Relaxed point defects in Li3Ga2N3 (R-3m)

Each is one defect in a periodic cell, named by the atoms that it adds and removes. Nearby atoms may have rearranged, and its site needn't be the most stable one. Unless it was free, the lattice is the bulk crystal's, which may come from another functional.

Li in place of one N atom (Ga18Li28N26, charge +4), relaxed in r2SCAN:
72
Lattice="-1.6412 -4.7378 8.2135 -3.2824 -3.7902 -8.2135 4.9236 -8.528 0" pbc="T T T"
N 0.045 -9.541 -8.179
Ga 0.018 -9.45 -6.15
Ga -1.58 -6.602 -6.237
N -1.613 -8.482 -5.615
N -0.006 -11.354 -5.536
N -3.235 -5.708 -5.531
Ga 1.652 -12.315 -5.144
Li -2.756 -7.345 -4.218
Li -1.493 -10.401 -4.133
Li 0.006 -7.542 -4.111
Li -1.169 -5.03 -4.071
Li 1.524 -9.908 -4.001
N 1.581 -12.34 -2.814
N 0.011 -9.441 -2.59
N 3.291 -9.448 -2.572
N -1.607 -6.598 -2.626
N 1.608 -6.594 -2.581
N -0.004 -3.769 -2.603
Ga -1.753 -2.917 -2.223
Ga 0.003 -11.352 -2.055
Ga -1.633 -8.489 -2.071
Ga -3.279 -5.696 -2.128
Ga 1.62 -8.443 -1.972
Ga 0.011 -5.67 -1.925
Li 0.029 -15.17 -0.666
Li -3.147 -9.46 -0.612
Li 3.073 -9.543 -0.607
Li -1.623 -12.329 -0.472
Li 0.012 -9.461 -0.484
Li -1.672 -6.617 -0.48
Li -0.025 -3.745 -0.482
Li 1.654 -12.318 -0.448
Li 1.653 -6.629 -0.369
N 0.017 -11.378 -0.031
N 3.321 -11.292 -0.001
N -1.678 -8.503 -0.01
N -3.299 -5.719 0.01
N 1.679 -8.51 0.052
N -0.011 -5.652 0.063
Li -1.625 -10.41 0.431
Li 0.025 -13.317 0.491
Li -0.009 -7.557 0.514
Li -1.639 -4.714 0.528
Li 1.633 -4.712 0.499
Li 1.655 -10.419 0.558
Li 3.301 -7.601 0.691
Li -3.248 -7.53 0.672
Li -0.037 -1.889 0.748
Ga -0.016 -11.374 1.953
Ga -1.622 -8.571 1.988
Ga 1.621 -8.527 2.104
Ga 0.028 -5.681 2.109
Ga 1.627 -14.204 2.163
Ga 3.271 -11.346 2.195
N -1.609 -10.432 2.587
N -0.02 -7.589 2.62
N 0 -13.229 2.653
N 1.601 -10.43 2.654
N -3.242 -7.595 2.66
N -1.633 -4.727 2.825
Li -1.545 -7.137 3.99
Li 1.114 -11.993 4.061
Li -0.016 -9.557 4.079
Li 2.84 -9.636 4.247
Ga -1.659 -4.645 4.966
N 3.245 -11.325 5.553
N 1.68 -8.577 5.626
N -0.063 -5.666 5.639
Ga 0.099 -7.648 6.083
Ga 1.599 -10.458 6.252
Li -1.667 -6.369 6.629
N -0.062 -7.467 8.165

Li in place of one N atom (Ga18Li28N26, charge -2), loosely relaxed in r2SCAN:
72
Lattice="-1.6412 -4.7378 8.2135 -3.2824 -3.7902 -8.2135 4.9236 -8.528 0" pbc="T T T"
N 0.013 -9.473 -8.192
N -1.638 -6.627 -8.186
Ga 1.651 -12.322 -6.233
Ga 0.008 -9.484 -6.186
Ga -1.64 -6.636 -6.174
N 0.012 -11.378 -5.641
N -1.628 -8.534 -5.615
N -3.266 -5.677 -5.601
Li -1.615 -10.437 -4.04
Li 1.63 -9.934 -4.014
Li -0.078 -7.627 -4.02
Li -3.327 -7.481 -4.033
Li -1.214 -4.998 -4.018
Li 1.651 -12.329 -3.782
N -0.029 -9.377 -2.6
N 3.292 -9.41 -2.609
N -1.563 -6.698 -2.605
N 0.09 -3.827 -2.606
N 1.655 -6.637 -2.544
Ga 0.112 -11.43 -2.232
Ga -3.253 -5.529 -2.199
Ga -1.772 -2.949 -2.2
Ga -1.643 -8.52 -2.024
Ga 1.643 -8.513 -1.99
Ga 0.031 -5.704 -1.988
Li 0.066 -15.133 -0.552
Li 3.29 -9.547 -0.554
Li -1.59 -12.276 -0.533
Li 1.625 -12.311 -0.505
Li -3.282 -9.478 -0.49
Li -0.011 -9.539 -0.531
Li -1.681 -6.61 -0.528
Li -0.042 -3.766 -0.531
Li 1.644 -6.634 -0.445
N -4.913 -8.535 0.005
N -1.646 -8.534 0.027
N 1.645 -8.539 0.021
N 0.001 -5.685 0.029
N 1.647 -14.212 0.06
N -0.002 -11.369 0.09
N 3.282 -11.376 0.059
Li 3.306 -7.594 0.444
Li 0.016 -13.259 0.5
Li -1.63 -10.429 0.521
Li 1.644 -10.439 0.5
Li -3.269 -7.569 0.48
Li -0.015 -7.594 0.484
Li -1.644 -4.735 0.49
Li 1.647 -4.718 0.482
Li -0.003 -1.912 0.48
Ga 1.654 -14.218 2.036
Ga 3.292 -11.375 2.036
Ga -1.639 -8.526 2.041
Ga 1.653 -8.529 2.027
Ga 0.006 -11.374 2.07
Ga 0.001 -5.687 2.064
N -1.645 -10.42 2.643
N -3.28 -7.597 2.613
N 0.012 -7.59 2.599
N -1.627 -4.742 2.648
N 0.001 -13.279 2.652
N 1.652 -10.415 2.654
Li 1.678 -12.339 4.167
Li 2.843 -9.697 4.2
Li -0.004 -9.393 4.189
Li -1.751 -6.66 4.186
N 3.234 -11.415 5.606
N 1.547 -8.551 5.613
N 0.001 -5.686 5.648
Ga 1.634 -10.431 6.224
Ga -0.009 -7.585 6.187
Ga -1.656 -4.733 6.158

Li in place of one N atom (Ga18Li28N26, charge +1, atomic moments summing to 0.6 μB), relaxed in r2SCAN:
72
Lattice="-1.6412 -4.7378 8.2135 -3.2824 -3.7902 -8.2135 4.9236 -8.528 0" pbc="T T T"
N -0.005 -9.485 -8.166
N -1.64 -6.637 -8.208
Ga 1.669 -12.331 -6.31
Ga -1.641 -6.638 -6.184
Ga 0.004 -9.498 -6.149
N 0.064 -11.407 -5.574
N -1.631 -8.532 -5.594
N -3.262 -5.656 -5.598
Li -3.244 -7.584 -4.108
Li 0.001 -7.58 -4.087
Li -1.152 -5.012 -4.078
Li 1.599 -12.301 -4.001
Li 1.691 -9.855 -4.039
N 0.025 -9.475 -2.579
N 3.276 -9.406 -2.597
N -1.647 -6.607 -2.6
N 1.611 -6.624 -2.554
N -0.002 -3.802 -2.601
Ga -3.367 -5.663 -2.061
Ga -1.682 -2.796 -2.079
Ga -0.007 -11.393 -1.999
Ga -1.639 -8.52 -2.027
Ga 1.645 -8.488 -1.95
Ga 0.003 -5.686 -1.956
Li -0.006 -15.167 -0.488
Li -1.648 -12.326 -0.464
Li 1.655 -12.321 -0.467
Li -3.273 -9.481 -0.499
Li 0.003 -9.478 -0.473
Li 3.286 -9.475 -0.494
Li -1.657 -6.616 -0.499
Li -0.019 -3.786 -0.496
Li 1.622 -6.626 -0.406
N 1.634 -14.215 -0.007
N 0.004 -11.376 0.003
N -1.635 -8.527 -0.001
N 1.646 -8.524 0.045
N -0.007 -5.682 0.032
N -1.639 -2.836 -0.006
Li -3.263 -7.574 0.445
Li 0.006 -1.913 0.448
Li 0.001 -13.276 0.503
Li -1.635 -10.426 0.495
Li 1.653 -10.42 0.503
Li -0.007 -7.582 0.511
Li 3.287 -7.586 0.484
Li -1.639 -4.736 0.493
Li 1.637 -4.732 0.516
Ga 1.657 -14.228 2.033
Ga 3.308 -11.37 2.035
Ga -1.634 -8.523 2.024
Ga 0.017 -11.378 2.059
Ga 1.663 -8.521 2.062
Ga 0.002 -5.685 2.056
N 0.015 -13.267 2.615
N -1.622 -10.431 2.6
N 1.651 -10.434 2.615
N -3.292 -7.605 2.604
N 0.01 -7.586 2.617
N -1.637 -4.737 2.601
Li 1.687 -12.344 4.145
Li -0.007 -9.456 4.134
Li -1.611 -6.664 4.102
Li 1.596 -6.606 4.144
Li 2.797 -9.791 4.182
N 3.213 -11.398 5.619
N 1.63 -8.56 5.637
N 0.012 -5.692 5.613
Ga -0.007 -7.587 6.191
Ga -1.64 -4.739 6.15
Ga 1.597 -10.452 6.266
N -1.63 -4.744 8.177

Li in place of one N atom (Ga18Li28N26, charge +3, atomic moments summing to 0.4 μB), loosely relaxed in r2SCAN:
72
Lattice="-1.6412 -4.7378 8.2135 -3.2824 -3.7902 -8.2135 4.9236 -8.528 0" pbc="T T T"
N 0.04 -9.545 -8.18
Ga -1.599 -6.596 -6.254
Ga 0.015 -9.462 -6.161
N -1.615 -8.483 -5.623
N -0.01 -11.353 -5.504
N -3.243 -5.708 -5.521
Ga 1.654 -12.315 -5.189
Li -2.749 -7.327 -4.217
Li -1.516 -10.393 -4.127
Li 0.006 -7.546 -4.106
Li -1.184 -5.02 -4.063
Li 1.544 -9.915 -4.002
N 1.6 -12.333 -2.782
N 3.293 -9.454 -2.597
N 0.012 -9.45 -2.584
N -1.617 -6.601 -2.611
N 1.617 -6.603 -2.571
N -0.006 -3.778 -2.592
Ga -1.736 -2.9 -2.165
Ga -0.001 -11.365 -2.056
Ga -1.639 -8.499 -2.058
Ga -3.293 -5.696 -2.097
Ga 1.635 -8.462 -1.964
Ga 0.012 -5.676 -1.917
Li 0.026 -15.32 -0.674
Li 3.18 -9.459 -0.557
Li -3.226 -9.397 -0.586
Li -1.624 -12.334 -0.472
Li 0.012 -9.465 -0.485
Li -1.691 -6.639 -0.454
Li -0.019 -3.718 -0.459
Li 1.651 -12.325 -0.44
Li 1.671 -6.644 -0.351
N 0.015 -11.384 -0.031
N 3.312 -11.296 0.002
N -1.673 -8.51 -0.013
N -3.3 -5.728 0.012
N 1.674 -8.513 0.052
N -0.011 -5.656 0.062
Li -1.639 -10.405 0.402
Li 0.019 -13.348 0.462
Li 1.663 -10.409 0.524
Li -0.01 -7.563 0.506
Li -1.642 -4.718 0.51
Li 1.633 -4.716 0.49
Li -3.369 -7.597 0.673
Li 3.398 -7.647 0.698
Li -0.032 -1.738 0.742
Ga -0.016 -11.373 1.945
Ga -1.633 -8.563 1.976
Ga 1.633 -14.215 2.126
Ga 3.281 -11.346 2.144
Ga 1.629 -8.521 2.085
Ga 0.022 -5.681 2.098
N 0.003 -13.236 2.638
N -1.617 -10.431 2.578
N 1.612 -10.429 2.638
N -0.02 -7.592 2.61
N -3.237 -7.589 2.685
N -1.635 -4.726 2.811
Li -1.557 -7.158 4.001
Li 1.116 -11.993 4.052
Li -0.009 -9.55 4.08
Li 2.843 -9.639 4.246
Ga -1.656 -4.637 4.957
N 3.248 -11.327 5.529
N 1.661 -8.575 5.632
N -0.049 -5.676 5.592
Ga 0.082 -7.637 6.111
Ga 1.615 -10.461 6.26
Li -1.656 -6.254 6.675
N -0.048 -7.475 8.164

Li in place of one N atom (Ga18Li28N26, charge -1, atomic moments summing to 0.7 μB), relaxed in r2SCAN:
72
Lattice="-1.6412 -4.7378 8.2135 -3.2824 -3.7902 -8.2135 4.9236 -8.528 0" pbc="T T T"
N 0.004 -9.482 -8.18
N -1.638 -6.633 -8.196
Ga 1.672 -12.33 -6.252
Ga 0.01 -9.492 -6.171
Ga -1.638 -6.638 -6.181
N 0.042 -11.395 -5.604
N -1.62 -8.533 -5.607
N -3.259 -5.674 -5.594
Li -3.316 -7.494 -4.061
Li -1.618 -10.438 -4.04
Li 1.665 -9.906 -4.025
Li -0.061 -7.615 -4.045
Li -1.203 -4.99 -4.047
Li 1.604 -12.314 -3.815
N -0.002 -9.43 -2.59
N 3.298 -9.387 -2.609
N -1.613 -6.65 -2.605
N 0.042 -3.808 -2.608
N 1.626 -6.629 -2.542
Ga -3.364 -5.551 -2.159
Ga -1.784 -2.859 -2.195
Ga 0.086 -11.448 -2.091
Ga -1.636 -8.515 -2.032
Ga 1.648 -8.5 -1.978
Ga 0.009 -5.688 -1.978
Li 0.033 -15.155 -0.521
Li -1.624 -12.303 -0.505
Li 1.663 -12.321 -0.485
Li -3.272 -9.482 -0.491
Li -0.002 -9.507 -0.512
Li 3.293 -9.519 -0.528
Li -1.681 -6.606 -0.531
Li -0.044 -3.765 -0.53
Li 1.632 -6.63 -0.429
N 1.641 -14.214 0.03
N 0.004 -11.375 0.033
N 3.287 -11.369 0.041
N -4.908 -8.537 -0.005
N -1.636 -8.53 0.011
N 1.649 -8.532 0.031
N -0.004 -5.682 0.032
Li 0.012 -13.267 0.491
Li -1.627 -10.43 0.504
Li 1.65 -10.431 0.495
Li -3.262 -7.573 0.468
Li -0.011 -7.584 0.491
Li 3.305 -7.597 0.466
Li -1.634 -4.738 0.496
Li 1.637 -4.725 0.494
Li 0.005 -1.912 0.473
Ga 1.658 -14.22 2.023
Ga 3.302 -11.375 2.027
Ga -1.631 -8.526 2.027
Ga 1.661 -8.528 2.041
Ga 0.015 -11.378 2.064
Ga 0.006 -5.686 2.069
N 0.009 -13.273 2.632
N -1.629 -10.427 2.618
N 1.652 -10.425 2.635
N -3.271 -7.595 2.602
N 0.017 -7.592 2.604
N -1.63 -4.742 2.633
Li -1.724 -6.651 4.147
Li 1.719 -12.364 4.17
Li 2.825 -9.748 4.194
Li -0.007 -9.4 4.171
N 3.211 -11.428 5.61
N 1.586 -8.555 5.627
N 0.01 -5.691 5.638
Ga 1.613 -10.446 6.239
Ga -0.011 -7.591 6.183
Ga -1.64 -4.741 6.164

Li in place of one Ga atom (Ga17Li28N27, charge -2), loosely relaxed in r2SCAN:
72
Lattice="-1.6412 -4.7378 8.2135 -3.2824 -3.7902 -8.2135 4.9236 -8.528 0" pbc="T T T"
N -1.639 -6.629 -8.203
Li 1.632 -12.319 -6.176
Ga -0.001 -9.517 -6.152
Ga -1.664 -6.628 -6.149
N -1.627 -8.53 -5.62
N -0.055 -11.339 -5.546
N -3.272 -5.763 -5.545
Li 0.226 -13.183 -4.27
Li 1.686 -10.669 -4.271
Li -1.869 -4.613 -4.262
Li -1.585 -10.456 -4.131
Li -0.012 -7.588 -4.121
Li -3.296 -7.495 -4.127
N 1.636 -12.318 -2.615
N -0.016 -9.473 -2.583
N 3.267 -9.489 -2.644
N -1.651 -6.646 -2.573
N 1.631 -6.632 -2.597
N 0.003 -3.784 -2.573
Ga 1.641 -8.545 -2.055
Ga -0.011 -11.369 -2.049
Ga -1.655 -8.539 -2.023
Ga -3.289 -5.693 -2.031
Ga -0.018 -5.68 -2.023
Ga -1.64 -2.839 -2.031
Li -0.006 -15.185 -0.506
Li -1.646 -12.323 -0.486
Li 1.638 -12.32 -0.492
Li -3.3 -9.47 -0.487
Li -0.001 -9.475 -0.487
Li 3.296 -9.465 -0.506
Li -1.669 -6.656 -0.453
Li 1.666 -6.652 -0.477
Li 0.002 -3.762 -0.454
N 1.635 -14.219 -0.004
N 0.003 -11.376 -0.015
N 3.281 -11.367 -0.004
N -1.648 -8.537 0.01
N 1.648 -8.535 -0.006
N 0.001 -5.689 0.01
Li 0.001 -13.285 0.497
Li -1.645 -10.423 0.505
Li 1.656 -10.418 0.498
Li 0.006 -7.592 0.508
Li -1.645 -4.739 0.505
Li 1.652 -4.743 0.508
Li -3.369 -7.637 0.579
Li 3.367 -7.631 0.565
Li 0.004 -1.798 0.578
Ga 0.011 -11.378 2.026
Ga 1.65 -14.253 2.059
Ga 3.318 -11.362 2.06
Ga -1.66 -8.513 2.064
Ga 1.674 -8.509 2.062
Ga 0.006 -5.694 2.069
N 0.006 -13.264 2.578
N -1.622 -10.436 2.587
N 1.642 -10.431 2.58
N 0.006 -7.597 2.594
N -1.642 -4.74 2.587
N -3.214 -7.555 2.669
Li 1.688 -12.349 4.082
Li -0.001 -9.469 4.093
Li -1.721 -6.666 4.087
N 3.283 -11.358 5.571
N 1.625 -8.523 5.632
N 0.016 -5.698 5.587
Ga 1.652 -10.422 6.159
Ga -0.003 -7.569 6.191
Ga -1.637 -4.746 6.183
N -1.641 -4.742 8.098
N 1.648 -10.431 8.206

Li in place of one Ga atom (Ga17Li28N27, charge -1, atomic moments summing to 0.7 μB), relaxed in r2SCAN:
72
Lattice="-1.6412 -4.7378 8.2135 -3.2824 -3.7902 -8.2135 4.9236 -8.528 0" pbc="T T T"
N -1.642 -6.628 -8.2
Li 1.649 -12.33 -6.169
Ga 0.01 -9.515 -6.148
Ga -1.652 -6.635 -6.141
N -0.038 -11.35 -5.557
N -1.619 -8.54 -5.615
N -3.266 -5.77 -5.548
Li 0.236 -13.179 -4.271
Li 1.685 -10.679 -4.27
Li -1.854 -4.62 -4.262
Li -1.584 -10.457 -4.132
Li -0.008 -7.581 -4.121
Li -3.292 -7.492 -4.125
N 1.634 -12.319 -2.62
N -0.034 -9.469 -2.584
N 3.26 -9.481 -2.639
N -1.654 -6.636 -2.578
N 1.626 -6.63 -2.601
N -0.008 -3.782 -2.578
Ga 1.628 -8.54 -2.063
Ga -0.01 -11.369 -2.046
Ga -1.662 -8.524 -2.025
Ga -3.291 -5.691 -2.033
Ga -0.018 -5.678 -2.028
Ga -1.645 -2.838 -2.032
Li 0.001 -15.179 -0.51
Li -1.642 -12.325 -0.484
Li 1.639 -12.321 -0.488
Li -3.29 -9.475 -0.48
Li 0.001 -9.477 -0.484
Li 3.294 -9.473 -0.508
Li -1.665 -6.652 -0.454
Li 1.663 -6.65 -0.484
Li 0.001 -3.766 -0.454
N 1.635 -14.221 -0.003
N 0.002 -11.375 -0.014
N 3.283 -11.367 -0.002
N -1.65 -8.535 0.013
N 1.652 -8.535 -0.007
N 0.001 -5.69 0.01
Li 0.001 -13.284 0.498
Li -1.645 -10.424 0.51
Li 1.654 -10.42 0.499
Li 0.005 -7.589 0.508
Li -1.645 -4.739 0.505
Li 1.648 -4.744 0.508
Li -3.363 -7.63 0.578
Li 3.348 -7.622 0.555
Li -0.001 -1.806 0.58
Ga 0.015 -11.381 2.029
Ga 1.657 -14.249 2.061
Ga 3.318 -11.371 2.062
Ga -1.649 -8.52 2.073
Ga 1.677 -8.519 2.066
Ga 0.008 -5.694 2.068
N 0.014 -13.269 2.581
N -1.615 -10.44 2.59
N 1.649 -10.436 2.582
N 0.018 -7.599 2.599
N -1.634 -4.745 2.596
N -3.206 -7.556 2.665
Li 1.67 -12.339 4.071
Li -0.005 -9.474 4.093
Li -1.722 -6.67 4.087
N 3.272 -11.352 5.574
N 1.616 -8.509 5.63
N -0.006 -5.687 5.608
Ga 1.64 -10.412 6.15
Ga -0.017 -7.572 6.189
Ga -1.656 -4.732 6.156
N -1.639 -4.744 8.096
N 1.65 -10.436 8.206

Ga in place of one N atom (Ga19Li27N26, charge +2), loosely relaxed in r2SCAN:
72
Lattice="-1.6412 -4.7378 8.2135 -3.2824 -3.7902 -8.2135 4.9236 -8.528 0" pbc="T T T"
N -0.006 -9.512 -8.125
Ga 1.749 -12.36 -6.252
Ga -1.617 -6.664 -6.187
Ga 0.034 -9.504 -6.106
N -1.626 -8.558 -5.588
N -3.241 -5.71 -5.643
N 0.142 -11.448 -5.466
Li -1.172 -4.978 -4.108
Li 1.857 -9.793 -4.049
Li -0.013 -7.567 -4.041
Ga 1.419 -12.2 -3.566
N 0.016 -9.432 -2.56
N 3.296 -9.34 -2.606
N -1.651 -6.619 -2.628
N 0 -3.8 -2.63
N 1.589 -6.621 -2.535
Ga -3.41 -5.779 -2.156
Ga -1.617 -2.715 -2.21
Ga -1.653 -8.498 -2.015
Ga -0.01 -5.682 -1.966
Ga -0.305 -11.236 -1.936
Ga 1.657 -8.47 -1.93
Li 1.629 -12.305 -0.555
Li -0.013 -15.174 -0.471
Li -3.26 -9.488 -0.474
Li 3.289 -9.475 -0.489
Li -1.661 -6.605 -0.519
Li -0.039 -3.785 -0.517
Li -1.689 -12.374 -0.414
Li 0.026 -9.433 -0.431
Li 1.621 -6.631 -0.376
N 1.622 -14.194 -0.095
N 3.259 -11.365 -0.089
N -0.016 -11.37 -0.038
N -4.896 -8.543 -0.002
N -1.619 -8.521 -0.009
N -0.016 -5.678 0.014
N 1.637 -2.86 0.008
N 1.67 -8.519 0.081
Li -3.248 -7.567 0.426
Li -1.657 -4.723 0.422
Li 0.003 -1.921 0.433
Li 0.001 -13.267 0.486
Li -1.636 -10.428 0.503
Li 1.646 -10.429 0.486
Li 0.009 -7.57 0.514
Li 3.322 -7.611 0.517
Li 1.628 -4.749 0.525
Ga 1.677 -14.216 1.974
Ga 3.311 -11.382 1.985
Ga -1.588 -8.526 2.011
Ga -0.001 -5.681 2.002
Ga 0.029 -11.383 2.103
Ga 1.686 -8.543 2.102
N -3.209 -7.577 2.533
N 0.048 -13.271 2.593
N 1.673 -10.455 2.595
N -1.607 -10.436 2.591
N 0.043 -7.572 2.621
N -1.629 -4.736 2.562
Li -1.532 -6.633 4.026
Li 0.062 -3.871 4.037
Li 1.425 -6.503 4.087
Li 1.818 -12.418 4.151
Li 2.794 -9.947 4.199
Li -0.026 -9.426 4.179
N 3.157 -11.45 5.618
N 0.012 -5.694 5.606
N 1.558 -8.587 5.665
Ga -0.047 -7.586 6.207
Ga -1.625 -4.75 6.199
Ga 1.573 -10.481 6.295

Ga in place of one N atom (Ga19Li27N26, charge +4), loosely relaxed in r2SCAN:
72
Lattice="-1.6412 -4.7378 8.2135 -3.2824 -3.7902 -8.2135 4.9236 -8.528 0" pbc="T T T"
N -1.645 -6.638 -8.196
N 0.001 -9.49 -8.124
Ga 1.684 -12.342 -6.487
Ga -1.628 -6.633 -6.175
Ga 0.018 -9.473 -6.123
N 0.129 -11.444 -5.552
N -1.644 -8.535 -5.577
N -3.277 -5.598 -5.607
Ga 1.54 -12.267 -4.135
Li -0.044 -7.57 -4.063
Li 1.65 -9.708 -4.001
Li -1.092 -5.055 -4.045
N 0.028 -9.432 -2.581
N 3.233 -9.434 -2.603
N -1.6 -6.63 -2.618
N 0.019 -3.829 -2.616
N 1.638 -6.634 -2.543
Ga -0.21 -11.252 -1.978
Ga -1.632 -8.522 -2.006
Ga -3.289 -5.932 -2.011
Ga -1.427 -2.714 -2.009
Ga 1.635 -8.471 -1.893
Ga 0.04 -5.709 -1.927
Li -0.033 -15.154 -0.475
Li 1.637 -12.316 -0.52
Li -3.272 -9.483 -0.515
Li 3.259 -9.452 -0.475
Li -1.659 -12.347 -0.41
Li 0.015 -9.448 -0.41
Li -1.594 -6.626 -0.444
Li 1.625 -6.626 -0.357
Li 0.018 -3.836 -0.443
N 0.004 -11.374 -0.053
N -3.28 -5.681 -0.073
N -1.643 -2.848 -0.074
N -1.639 -8.523 0.017
N 0.006 -5.689 0.035
N 1.653 -8.523 0.088
Li -3.248 -7.558 0.39
Li -0.002 -1.936 0.391
Li 0.017 -13.269 0.497
Li -1.643 -10.422 0.496
Li 1.653 -10.436 0.497
Li 0.004 -7.591 0.544
Li 3.27 -7.574 0.471
Li -1.652 -4.731 0.476
Li 1.652 -4.737 0.545
Ga -1.635 -8.537 2.037
Ga 0.005 -5.688 2.012
Ga 1.651 -14.216 2.082
Ga 0.002 -11.372 2.072
Ga 3.291 -11.376 2.084
Ga 1.649 -8.543 2.09
N 0.028 -13.251 2.604
N 1.642 -10.454 2.603
N -1.622 -10.433 2.603
N -3.358 -7.628 2.608
N 0.004 -7.575 2.636
N -1.629 -4.744 2.58
Li -1.422 -6.641 4.049
Li 1.587 -12.287 4.147
Li 1.444 -6.515 4.092
Li 0.118 -3.974 4.05
Li 2.658 -9.84 4.216
Li -0.034 -9.436 4.151
N 3.219 -11.349 5.611
N 1.615 -8.578 5.636
N 0.014 -5.695 5.589
Ga -1.65 -4.733 6.089
Ga -0.001 -7.594 6.208
Ga 1.585 -10.45 6.322
N -1.638 -4.74 8.079

Ga in place of one N atom (Ga19Li27N26, charge -2), loosely relaxed in r2SCAN:
72
Lattice="-1.6412 -4.7378 8.2135 -3.2824 -3.7902 -8.2135 4.9236 -8.528 0" pbc="T T T"
Ga 0.01 -9.484 -6.224
Ga -1.64 -6.641 -6.212
N -0.068 -11.33 -5.703
N -3.263 -5.781 -5.677
N -1.618 -8.532 -5.646
Ga 1.648 -12.32 -5.409
Li 1.661 -9.975 -4.037
Li -0.133 -7.631 -4.039
Li -1.274 -4.973 -4.012
Ga 1.63 -12.313 -3.071
N 3.294 -9.399 -2.69
N -0.033 -9.381 -2.603
N -1.576 -6.702 -2.585
N 1.633 -6.628 -2.554
N 0.09 -3.812 -2.586
Ga -0.111 -11.305 -2.076
Ga -3.282 -5.798 -2.075
Ga -1.547 -2.788 -2.075
Ga -1.659 -8.538 -2.038
Ga 1.652 -8.506 -2.015
Ga 0.023 -5.698 -1.964
Li 1.626 -12.31 -0.603
Li 0.002 -15.184 -0.536
Li -1.642 -12.317 -0.5
Li -3.294 -9.47 -0.53
Li -0.001 -9.474 -0.499
Li 3.303 -9.466 -0.535
Li -1.68 -6.67 -0.458
Li 0.013 -3.738 -0.458
Li 1.688 -6.66 -0.434
N -1.622 -14.211 -0.016
N -3.266 -11.359 -0.002
N -0.023 -11.357 0.041
N -1.643 -8.548 -0.002
N 1.648 -8.545 -0.016
N -3.292 -5.709 -0.008
N 0.003 -5.687 0.024
N -1.625 -2.822 -0.007
Li -1.653 -4.73 0.43
Li 0.023 -13.255 0.455
Li -1.64 -10.423 0.491
Li 1.644 -10.447 0.455
Li 3.423 -7.661 0.547
Li 0.002 -7.584 0.473
Li 1.647 -4.737 0.472
Li -3.404 -7.668 0.559
Li 0.017 -1.745 0.56
Ga 1.655 -14.233 1.973
Ga 3.308 -11.368 1.974
Ga -1.636 -8.525 2.003
Ga 1.654 -8.53 1.99
Ga 0 -5.685 2.048
Ga 0.001 -11.37 2.064
N -3.191 -7.545 2.534
N 0.013 -13.284 2.591
N -1.646 -10.42 2.632
N 1.664 -10.422 2.591
N 0.014 -7.598 2.568
N -1.644 -4.734 2.578
Li 1.675 -6.651 4.047
Li 1.799 -12.408 4.113
Li -1.769 -6.626 4.055
Li -0.083 -3.693 4.053
Li 2.899 -9.71 4.177
Li -0.031 -9.342 4.174
N 3.222 -11.42 5.524
N 0.026 -5.702 5.549
N 1.544 -8.546 5.61
Ga -1.64 -4.741 6.14
Ga 1.628 -10.443 6.198
Ga 0 -7.563 6.173
N -1.629 -4.745 8.031

Ga in place of one N atom (Ga19Li27N26, charge +3, atomic moments summing to 0.6 μB), relaxed in r2SCAN:
72
Lattice="-1.6412 -4.7378 8.2135 -3.2824 -3.7902 -8.2135 4.9236 -8.528 0" pbc="T T T"
N 0.001 -9.506 -8.118
Ga 1.75 -12.364 -6.343
Ga -1.621 -6.655 -6.187
Ga 0.03 -9.49 -6.11
N -1.631 -8.551 -5.585
N -3.254 -5.676 -5.637
N 0.153 -11.456 -5.483
Li -0.025 -7.551 -4.051
Li -1.17 -4.991 -4.097
Li 1.768 -9.726 -4.018
Ga 1.356 -12.198 -3.804
N 0.027 -9.425 -2.568
N 3.267 -9.379 -2.597
N -1.629 -6.622 -2.628
N 0.003 -3.809 -2.627
N 1.615 -6.624 -2.54
Ga -3.349 -5.855 -2.095
Ga -1.538 -2.718 -2.111
Ga -1.643 -8.509 -2.012
Ga 0.012 -5.692 -1.956
Ga -0.27 -11.229 -1.944
Ga 1.648 -8.465 -1.905
Li -0.017 -15.171 -0.472
Li 1.629 -12.308 -0.53
Li -3.262 -9.486 -0.492
Li 3.283 -9.463 -0.48
Li -1.627 -6.615 -0.494
Li -0.011 -3.807 -0.493
Li -1.672 -12.361 -0.408
Li 0.025 -9.436 -0.416
Li 1.628 -6.629 -0.359
N 1.635 -14.197 -0.102
N 3.268 -11.37 -0.097
N -0.005 -11.37 -0.04
N -1.623 -8.521 -0.003
N -0.003 -5.682 0.017
N 1.64 -2.857 0.007
N 1.669 -8.518 0.09
Li -3.243 -7.561 0.407
Li -1.65 -4.728 0.439
Li 0.002 -1.928 0.41
Li 0.01 -13.272 0.492
Li -1.64 -10.423 0.499
Li 1.654 -10.429 0.492
Li 0.01 -7.576 0.525
Li 3.313 -7.601 0.51
Li 1.64 -4.744 0.531
Ga 1.671 -14.216 2.018
Ga 3.305 -11.383 2.023
Ga -1.601 -8.53 2.016
Ga 0.004 -5.685 2.002
Ga 0.017 -11.378 2.083
Ga 1.672 -8.545 2.1
N 0.044 -13.263 2.594
N 1.662 -10.458 2.592
N -1.614 -10.434 2.595
N -3.252 -7.59 2.555
N 0.032 -7.573 2.627
N -1.627 -4.739 2.558
Li -1.491 -6.648 4.032
Li 0.09 -3.92 4.035
Li 1.424 -6.507 4.085
Li 1.706 -12.364 4.159
Li 2.693 -9.942 4.214
Li -0.044 -9.446 4.165
N 3.181 -11.41 5.621
N 0.015 -5.694 5.596
N 1.591 -8.585 5.654
Ga -0.024 -7.589 6.206
Ga -1.632 -4.748 6.157
Ga 1.579 -10.467 6.318
N -1.618 -4.749 8.166
